Relaxed structures: P63/mmc MnTe(11-20) on P63mc CdS(11-20)

1 cell of MnTe(11-20) on 1 of CdS(11-20), with [0001] along [0001]; the film is strained by +2.9% and +0.9% in the plane and −1.2% along its normal. The learned potential PET-MAD placed the film on the substrate, for up to three pairs of terminations. DFT then relaxed up to 6 Å on each side of the interface, with the rest of the substrate held and the rest of the film rigid, and the same atoms of each slab alone.

The interface (18 Cd, 22 Mn, 18 S and 22 Te atoms), relaxed in r2SCAN+rVV10:
80
Lattice="6.7608 0 0 0 7.1867 0 0 0 53.76" pbc="T T F"
S 0.743 2.268 6.709
S 4.123 4.918 6.713
Cd 3.047 2.802 7.328
Cd 6.428 4.382 7.328
Cd 6.753 1.165 8.831
Cd 3.371 6.02 8.834
S 4.187 1.238 8.931
S 0.806 5.948 8.931
S 0.809 2.373 10.952
Cd 3.357 2.417 11.024
S 4.19 4.813 10.954
Cd 6.738 4.767 11.024
Cd 0.003 1.198 13.05
S 4.223 1.198 13.05
S 0.842 5.989 13.05
Cd 3.383 5.989 13.05
S 0.842 2.396 15.124
Cd 3.383 2.396 15.124
Cd 0.003 4.791 15.124
S 4.223 4.791 15.124
Cd 0.003 1.198 17.199
S 4.223 1.198 17.199
S 0.842 5.989 17.199
Cd 3.383 5.989 17.199
Cd 0.013 4.742 19.25
S 0.847 2.343 19.295
Cd 3.392 2.44 19.251
S 4.229 4.838 19.292
Cd 0.017 1.061 21.341
Cd 3.398 6.114 21.341
S 4.244 1.322 21.359
S 0.864 5.854 21.361
Cd 3.415 2.632 23.399
Cd 0.036 4.54 23.4
S 0.899 2.115 23.479
S 4.28 5.058 23.477
Mn 0.241 0.888 25.475
Mn 3.625 6.283 25.473
Te 4.402 1.758 25.857
Te 1.024 5.415 25.858
Te 1.11 1.404 28.06
Mn 2.996 3.416 28.141
Mn 6.377 3.756 28.139
Te 4.491 5.768 28.06
Mn 6.275 0.003 30.094
Te 4.601 2.326 30.142
Te 1.22 4.845 30.143
Mn 2.893 7.168 30.093
Te 1.226 1.197 32.136
Mn 2.916 3.585 32.133
Mn 6.293 3.586 32.134
Te 4.602 5.973 32.132
Te 4.602 2.38 34.162
Te 1.226 4.79 34.167
Mn 2.916 7.178 34.164
Mn 6.293 7.179 34.165
Te 1.226 1.197 36.197
Mn 2.916 3.585 36.194
Mn 6.293 3.586 36.196
Te 4.602 5.973 36.193
Te 4.602 2.38 38.223
Te 1.226 4.79 38.228
Mn 2.916 7.178 38.225
Mn 6.293 7.179 38.226
Te 1.226 1.197 40.258
Mn 2.916 3.585 40.256
Mn 6.293 3.586 40.257
Te 4.602 5.973 40.254
Mn 2.913 7.18 42.264
Mn 6.292 7.18 42.265
Te 4.604 2.375 42.434
Te 1.225 4.795 42.437
Te 1.224 1.313 44.36
Te 4.605 5.861 44.358
Mn 2.908 3.59 44.766
Mn 6.291 3.586 44.784
Mn 2.914 7.18 46.156
Mn 6.292 7.18 46.158
Te 4.602 2.135 46.897
Te 1.225 5.041 46.903

The strained slab of P63/mmc MnTe(11-20) alone (22 Mn and 22 Te atoms), relaxed in r2SCAN+rVV10:
44
Lattice="6.7608 0 0 0 7.1867 0 0 0 35.84" pbc="T T F"
Te 4.694 1.925 7.233
Te 1.314 5.256 7.227
Mn 2.961 0.055 8.134
Mn 6.34 7.122 8.136
Mn 5.616 3.076 9.509
Mn 2.235 4.098 9.499
Te 1.227 1.423 9.884
Te 4.606 5.751 9.883
Te 4.606 2.292 11.974
Te 1.224 4.875 11.97
Mn 2.921 7.185 12.022
Mn 6.304 7.168 12.028
Te 1.227 1.196 14.045
Mn 2.917 3.583 14.042
Mn 6.295 3.585 14.043
Te 4.603 5.972 14.041
Te 4.603 2.378 16.071
Te 1.227 4.789 16.076
Mn 2.917 7.177 16.073
Mn 6.295 7.178 16.074
Te 1.227 1.196 18.106
Mn 2.917 3.583 18.103
Mn 6.295 3.585 18.105
Te 4.603 5.972 18.102
Te 4.603 2.378 20.132
Te 1.227 4.789 20.137
Mn 2.917 7.177 20.134
Mn 6.295 7.178 20.135
Te 1.227 1.196 22.167
Mn 2.917 3.583 22.165
Mn 6.295 3.585 22.166
Te 4.603 5.972 22.163
Mn 2.914 7.178 24.173
Mn 6.293 7.178 24.174
Te 4.606 2.373 24.343
Te 1.226 4.793 24.346
Te 1.225 1.311 26.27
Te 4.606 5.86 26.267
Mn 2.909 3.589 26.675
Mn 6.292 3.584 26.693
Mn 2.915 7.178 28.065
Mn 6.293 7.178 28.067
Te 4.603 2.133 28.806
Te 1.226 5.039 28.812
